Relaxed structures from a DFT study of an O vacancy near the interface of monoclinic HfO2(001) on amorphous SiO2

They can include metastable forms and reference structures, such as a clean host or a free molecule. Learned potentials proposed many of the starting structures, and made any amorphous part.

A periodic cell (Hf100O355Si78, charge +1, net moment 1 μB), relaxed in HSE06:
533
Lattice="11.5873 11.5557 0 -11.3424 11.5557 0 0 0 26.6217" pbc="T T T"
O -0.965 1.824 0.107
O 0.521 4.079 0.059
O 2.883 8.643 0.104
O -3.521 8.838 0.106
O 7.94 8.834 0.094
O -8.007 11.327 0.1
O 3.45 11.324 0.092
O -0.848 13.388 0.105
O 0.649 15.636 0.05
O 3.001 20.202 0.086
O 1.18 6.738 0.221
O 1.315 18.289 0.223
O -5.182 15.707 0.315
O 6.28 15.708 0.31
O -1.827 5.301 0.529
O 0.593 9.31 0.525
O -8.555 13.856 0.52
O 2.906 13.855 0.517
O -1.708 16.851 0.516
O 0.715 20.864 0.513
O -3.882 11.817 0.622
O 7.578 11.817 0.62
Hf -5.769 11.407 0.671
Hf 5.689 11.405 0.669
O -6.001 7.023 0.753
O 5.455 7.017 0.756
Hf 3.677 18.344 0.936
Hf 3.548 6.783 0.954
Hf -1.463 9.017 0.973
Hf -1.343 20.572 0.966
Hf 0.787 2.236 1.221
Hf -3.707 4.495 1.246
Hf 0.907 13.791 1.216
Hf -3.579 16.043 1.249
Hf -2.214 12.347 1.407
Hf 9.247 12.347 1.402
Hf -6.613 14.749 1.393
Hf 4.848 14.753 1.387
Hf 0.129 5.588 1.586
Hf -9.054 10.101 1.551
Hf 2.409 10.105 1.554
Hf 0.253 17.143 1.579
Hf -4.64 8 1.675
Hf 6.824 7.994 1.664
O 3.624 4.904 1.77
O -10.141 11.875 1.784
O 1.316 11.872 1.778
O -3.028 14.241 1.822
O 8.437 14.249 1.815
O 3.74 16.468 1.759
O -5.607 9.739 1.893
O 5.855 9.732 1.883
O -0.834 7.356 2.01
O -0.711 18.91 2.001
O -1.332 10.695 2.405
O 10.132 10.697 2.401
O -5.867 13.009 2.373
O 5.596 13.014 2.365
O 0.913 3.779 2.547
O -3.717 6.174 2.466
O 1.034 15.336 2.539
O -3.596 17.728 2.454
O -8.176 8.361 2.567
O 3.288 8.361 2.574
O -0.637 1.75 2.741
O -2.845 8.675 2.722
O 8.62 8.674 2.71
O -0.518 13.307 2.736
O 1.68 6.273 2.826
O -7.609 10.965 2.796
O 3.863 10.97 2.778
O -5.033 15.577 2.832
O 6.431 15.585 2.827
O 1.792 17.83 2.829
O -1.136 5.119 3.232
O -7.796 14.409 3.234
O 3.673 14.42 3.227
O -1.018 16.675 3.223
O 1.258 9.746 3.281
O -3.195 12.114 3.289
O 8.269 12.121 3.28
O 1.374 21.299 3.27
O -5.572 7.589 3.49
O 5.892 7.585 3.484
Hf 0.341 11.561 3.649
Hf 2.627 4.62 3.694
Hf -1.967 6.973 3.708
Hf -6.622 9.355 3.747
Hf 4.843 9.353 3.736
Hf -11.118 11.563 3.651
Hf -4.192 13.848 3.689
Hf 7.276 13.855 3.679
Hf 2.751 16.185 3.687
Hf -1.842 18.532 3.699
Hf -7.364 12.613 4.035
Hf 4.103 12.617 4.019
Hf 1.776 7.933 4.128
Hf -2.793 10.303 4.1
Hf 8.675 10.308 4.088
Hf -0.479 14.915 4.145
Hf 1.897 19.495 4.125
Hf -0.6 3.357 4.156
Hf -5.143 5.698 4.172
Hf -5.022 17.252 4.164
O -9.397 12.348 4.422
O 2.065 12.364 4.398
O -2.603 3.042 4.513
O 4.327 5.389 4.486
O -4.803 10.033 4.471
O 6.664 10.039 4.451
O -2.48 14.598 4.51
O 4.45 16.96 4.479
O -0.234 7.566 4.566
O -0.112 19.131 4.561
O 10.554 10.558 5.047
O 5.992 12.885 5.032
O 1.312 3.64 5.109
O -3.242 5.939 5.123
O -0.914 10.559 5.051
O -5.471 12.875 5.051
O 1.433 15.204 5.095
O -3.124 17.496 5.1
O -7.815 8.26 5.161
O 3.651 8.255 5.157
O -0.302 1.473 5.341
O 4.385 10.729 5.337
O -0.185 13.029 5.332
O 2.074 6.079 5.416
O -2.506 8.39 5.375
O -7.075 10.727 5.361
O -4.73 15.339 5.396
O 6.736 15.349 5.385
O 2.196 17.644 5.412
O -2.385 19.954 5.359
O 1.372 8.963 5.928
O -3.175 11.307 5.933
O 8.293 11.314 5.915
O -7.734 13.612 5.913
O 3.728 13.608 5.9
O -0.837 15.954 5.945
O 1.499 20.542 5.921
O -0.959 4.393 5.955
O -5.501 6.611 6.049
O 5.961 6.608 6.038
Hf 1.605 1.747 6.286
Hf -2.972 4.066 6.341
Hf -0.603 8.623 6.336
Hf -5.172 10.972 6.3
Hf 6.295 10.978 6.274
Hf 1.727 13.306 6.262
Hf -2.85 15.624 6.335
Hf -0.482 20.209 6.325
Hf 3.938 6.361 6.368
Hf 4.059 17.935 6.366
Hf -8.347 9.669 6.748
Hf 3.117 9.661 6.728
Hf -1.43 11.983 6.704
Hf 10.037 11.984 6.711
Hf -6.014 14.312 6.725
Hf 5.45 14.327 6.705
Hf 0.781 5.066 6.786
Hf -3.759 7.356 6.79
Hf 0.901 16.635 6.769
Hf -3.641 18.923 6.763
O 2.123 11.443 7.011
O -4.728 9.138 7.119
O 6.722 9.145 7.096
O -9.308 11.459 7.055
O -2.359 13.801 7.14
O 9.111 13.806 7.139
O 4.492 16.108 7.13
O 4.395 4.543 7.156
O -0.146 6.856 7.234
O -0.017 18.434 7.219
O -0.578 10.286 7.647
O 6.342 12.622 7.65
O -0.444 21.854 7.647
O 1.672 3.363 7.723
O -5.108 12.614 7.683
O 1.774 14.926 7.699
O -2.778 17.239 7.731
O -2.883 5.665 7.779
O -7.449 7.975 7.772
O 4.006 7.967 7.76
O 4.794 10.537 7.91
O 0.235 12.857 7.938
O 0.122 1.301 7.954
O 2.464 5.918 8.035
O -2.098 8.204 8.034
O -6.655 10.533 7.951
O -4.302 15.188 8.006
O 7.155 15.192 7.991
O 2.576 17.493 8.037
O -1.984 19.778 8.019
O 2.038 9.321 8.517
O -2.494 11.644 8.537
O 8.947 11.646 8.511
O 4.42 14.017 8.528
O 2.149 20.875 8.52
O -0.31 4.695 8.613
O -7.03 13.995 8.563
O -0.196 16.278 8.599
O -4.786 7.045 8.684
O 6.654 7.058 8.656
Hf 1.104 11.124 8.845
Hf -5.783 8.815 8.942
Hf 5.669 8.831 8.923
Hf -10.353 11.133 8.882
Hf -3.412 13.438 8.908
Hf 8.053 13.441 8.897
Hf 3.339 4.213 8.977
Hf 3.461 15.79 8.954
Hf -1.094 18.115 9.021
Hf -1.23 6.499 9.057
Hf 4.855 12.172 9.242
Hf -2.077 9.827 9.344
Hf -6.588 12.165 9.311
Hf 0.296 14.46 9.33
Hf 0.189 2.897 9.382
Hf -4.354 5.213 9.44
Hf 2.505 7.55 9.435
Hf 9.377 9.85 9.366
Hf -4.269 16.79 9.392
Hf 2.619 19.125 9.454
O 2.844 11.878 9.589
O 7.378 9.56 9.735
O -8.587 11.834 9.678
O -4.04 9.53 9.755
O -1.798 2.417 9.881
O 0.55 7.059 9.901
O -1.696 14.022 9.868
O -6.243 16.475 9.879
O 5.223 16.468 9.851
O 0.648 18.679 9.919
O -0.18 10.097 10.186
O 6.714 12.421 10.248
O -0.083 21.715 10.199
O 2.059 3.173 10.315
O -4.674 12.398 10.293
O 2.138 14.766 10.28
O -2.401 17.022 10.306
O -2.492 5.372 10.424
O -7.033 7.757 10.394
O 4.434 7.755 10.384
O -6.285 10.227 10.54
O 5.102 10.264 10.494
O 7.481 14.855 10.525
O 0.508 0.997 10.553
O 2.851 5.606 10.637
O 0.595 12.541 10.551
O -4.023 14.914 10.579
O 2.962 17.174 10.636
O -1.747 7.872 10.721
O -1.653 19.518 10.729
O 4.451 13.189 11.035
O 2.094 8.78 11.111
O 8.961 10.971 11.137
O -6.914 13.169 11.114
O 2.234 20.389 11.122
O -2.46 10.979 11.196
O -0.083 15.462 11.207
O -0.173 3.873 11.258
Hf 2.481 12.837 11.423
Hf -2.087 15.369 11.44
O -4.748 6.113 11.509
Hf -8.973 12.766 11.53
O -4.61 17.733 11.517
Hf -2.219 3.602 11.584
Hf 4.735 5.993 11.61
Hf -4.382 10.393 11.642
Hf 7.033 10.511 11.59
Hf 4.834 17.489 11.625
Hf 0.135 8.113 11.705
Hf 0.235 19.827 11.711
Hf -0.618 11.327 11.808
Hf 10.759 11.553 11.823
Hf 6.252 13.79 11.788
Hf -7.6 9.453 11.908
Hf 3.798 9.533 11.879
Hf -5.098 13.698 11.853
Hf 1.611 4.568 12.05
Hf 1.664 16.185 12.032
O -8.406 11.14 12.349
O 2.8 11.156 12.274
Hf -3.034 6.955 12.398
O -3.867 8.716 12.397
O 7.467 8.836 12.414
Hf -2.955 18.684 12.405
O 5.115 15.455 12.466
O 1.492 6.8 12.593
O -6.139 15.347 12.623
O 1.574 18.411 12.573
O -0.422 9.681 12.723
O -0.339 21.413 12.702
O 2.659 2.891 12.822
O 9.743 13.203 12.807
O -3.007 14.146 12.824
O 2.642 14.465 12.822
O 7.301 12.243 12.873
O -7.468 7.673 12.993
O 4.001 7.781 12.973
O -4.191 12.09 13.009
O 7.723 14.633 13.036
O -2.099 16.597 13.033
O -2.071 4.853 13.123
O -6.005 10.403 13.128
O 5.341 10.599 13.053
O -10.636 12.21 13.141
O -0.963 6.974 13.185
O -0.872 18.666 13.174
O 3.395 5.428 13.261
O 0.464 12.256 13.301
O 3.376 16.92 13.291
Si 4.089 14.732 13.532
Si 2.765 6.899 13.587
O 4.899 13.234 13.561
Si 8.349 13.266 13.648
Si -7.246 14.598 13.578
O 0.49 16.327 13.596
Si 2.824 18.425 13.598
O 0.531 4.709 13.678
O -6.498 13.085 13.652
Si -2.966 12.861 13.817
Si -0.834 17.166 13.914
Si -0.832 5.492 13.962
Si 5.085 11.695 14.219
O 1.514 9.917 14.333
Si -6.282 11.523 14.275
O 1.704 21.365 14.26
O -3.456 6.806 14.35
O -3.267 18.556 14.377
Si -10.642 11.28 14.457
Si 0.652 11.316 14.595
O 2.334 7.473 15.036
O 3.777 11.272 15.011
O -7.55 10.992 15.076
O 10.784 11.031 15.059
O -7.479 15.019 15.074
O 3.981 15.077 15.061
O 2.4 18.955 15.064
O -0.816 10.926 15.192
O 8.277 13.226 15.266
O 6.188 11.822 15.374
O -3.264 13.262 15.362
O -5.226 11.714 15.478
O -1.005 16.932 15.506
Si 1.703 20.347 15.535
O -1.014 5.308 15.559
Si 1.632 8.846 15.552
O -2.469 8.899 15.568
O 8.933 9.161 15.615
O -9.821 11.955 15.699
Si -3.294 7.508 15.777
O 1.48 11.998 15.827
Si -3.127 19.258 15.803
O 0.156 20.201 15.949
O 0.121 8.612 16.049
Si -0.997 21.355 16.03
Si -1.151 9.625 16.106
Si 6.965 12.944 16.23
Si -8.577 11.1 16.3
Si 2.829 11.215 16.303
Si -4.548 12.896 16.335
O -4.735 7.821 16.412
O 6.749 7.853 16.434
O 6.092 14.309 16.431
O -5.46 14.227 16.529
Si -6.835 15.101 16.539
Si 4.707 15.165 16.49
O -9.048 9.583 16.683
O 2.509 9.653 16.66
O 4.697 5.119 16.81
O 4.88 16.745 16.757
O -2.561 6.669 16.978
O -2.31 18.469 16.987
Si -1.257 5.73 17.1
Si -1.112 17.391 17.053
O 10.276 10.358 17.526
O -7.939 14.507 17.544
O 3.64 14.581 17.536
O 0.278 18.069 17.526
O 0.034 6.541 17.632
O 4.527 7.692 17.624
O -1.37 10.118 17.606
O -7.941 11.86 17.558
O 3.504 11.946 17.558
O -6.9 7.714 17.701
O 7.28 12.32 17.682
Si -5.375 8.285 17.805
Si 6.026 8.312 17.784
O -4.189 12.316 17.791
Si 4.13 6.147 17.933
O -5.1 9.861 17.92
O 6.241 9.901 17.863
Si 4.312 17.705 17.94
O 2.545 6.019 18.091
O 2.735 17.545 18.137
O -1.443 4.553 18.235
O -1.363 16.219 18.184
Si -8.327 13.198 18.393
Si 3.184 13.302 18.391
O 1.447 1.596 18.73
Si 6.982 11.069 18.7
O 1.613 13.324 18.715
Si 1.137 6.358 18.788
Si -4.453 11.052 18.799
Si 1.298 17.89 18.76
Si -1.44 10.551 19.143
Si 10.026 10.567 19.093
O -4.786 7.635 19.18
O 6.586 7.699 19.187
O 5.096 17.182 19.25
O 4.887 5.685 19.28
O 8.419 10.646 19.333
O -0.586 11.9 19.353
O -3.02 10.722 19.49
O 10.783 11.912 19.539
O 1.27 7.711 19.636
O 1.39 19.238 19.625
Si -0.751 4.329 19.717
O 0.645 5.15 19.737
O -7.407 13.24 19.701
O 4.094 13.315 19.705
Si -0.676 15.909 19.654
O 0.743 16.691 19.688
Si 0.474 13.016 19.827
Si 0.348 1.413 19.909
O -5.57 11.326 19.925
O 5.918 11.391 19.865
O -0.639 20.91 19.932
O -0.398 14.358 19.97
O -0.43 2.802 20.068
Si -5.321 6.387 20.051
Si 6.081 6.438 20.058
O -0.749 9.403 20.05
O -4.093 5.397 20.328
O -4.023 17.004 20.3
Si 0.714 8.904 20.541
O -9.685 10.087 20.472
O 1.813 10.101 20.47
Si 0.805 20.438 20.504
Si -6.567 12.313 20.712
Si 4.923 12.351 20.69
O -1.675 4.845 20.941
O -1.597 16.417 20.884
O 1.255 12.534 21.183
O -10.188 12.508 21.253
O -5.999 6.8 21.473
O 5.435 6.831 21.497
O 3.77 11.564 21.548
O -5.554 13.267 21.515
O 5.951 13.256 21.528
Si -3.059 16.564 21.519
Si -3.141 4.985 21.564
Si -9.295 11.188 21.611
Si 2.172 11.236 21.583
O -7.698 11.515 21.584
O 5.356 15.738 22.003
O -6.142 15.756 21.997
O 0.584 8.444 22.089
O -3.623 15.14 22.114
O 0.635 19.993 22.056
O 7.878 15.123 22.167
Si 6.374 14.539 22.386
Si -5.121 14.553 22.364
Si 5.015 5.704 22.578
Si 5.158 17.246 22.566
O -3.18 6.173 22.688
O -3.078 17.738 22.659
O -9.762 10.55 23.043
O 1.699 10.616 23.027
O 3.526 5.827 23.122
O 3.663 17.369 23.1
Si 0.755 9.328 23.427
Si 0.845 20.84 23.415
O -5.471 5.843 23.859
O -5.287 14.03 23.898
O 6.186 14.016 23.915
O -5.353 17.398 23.86
Si -4.072 6.602 23.986
O -0.687 9.796 23.96
Si -3.954 18.162 23.97
O -0.584 21.333 23.961
O -4.339 8.167 24.249
O 7.12 8.171 24.236
O -1.201 12.244 24.332
O 10.275 12.234 24.329
O -0.239 2.975 24.424
O 1.706 4.652 24.373
O -0.111 14.534 24.416
O 1.834 16.216 24.363
O -3.18 10.41 24.497
O 8.276 10.418 24.493
Si 3.21 5.164 24.571
O 1.35 8.416 24.616
O -7.808 12.984 24.594
O 3.652 12.985 24.592
Si 3.341 16.721 24.556
O 1.44 19.92 24.6
O -0.753 5.494 24.762
Si -1.653 10.757 24.803
Si 9.806 10.753 24.799
O -0.624 17.053 24.755
Si -6.532 13.985 24.902
Si 4.929 13.981 24.903
O -7.2 15.441 24.942
O 4.266 15.44 24.935
Si 0.325 4.346 25.069
Si 0.454 15.905 25.061
Si -0.366 1.599 25.21
Si -0.249 13.163 25.208
O -3.317 6.027 25.304
Si -4.184 9.409 25.29
Si 7.274 9.411 25.282
O -3.188 17.586 25.279
O 3.436 6.206 25.724
O -5.513 10.193 25.717
O 5.945 10.194 25.712
O -10.205 12.635 25.685
O 1.253 12.638 25.684
O 3.571 17.768 25.704
Si -1.779 6.21 25.777
Si -1.656 17.763 25.766
O -1.318 7.714 26.016
Si -8.57 12.653 25.987
Si 2.889 12.652 25.983
O -1.193 19.265 26.015
Si 1.385 8.217 26.208
Si 1.502 19.765 26.198
O -1.489 10.759 26.421
O 9.969 10.757 26.418
O -6.128 13.383 26.373
O 5.328 13.381 26.376
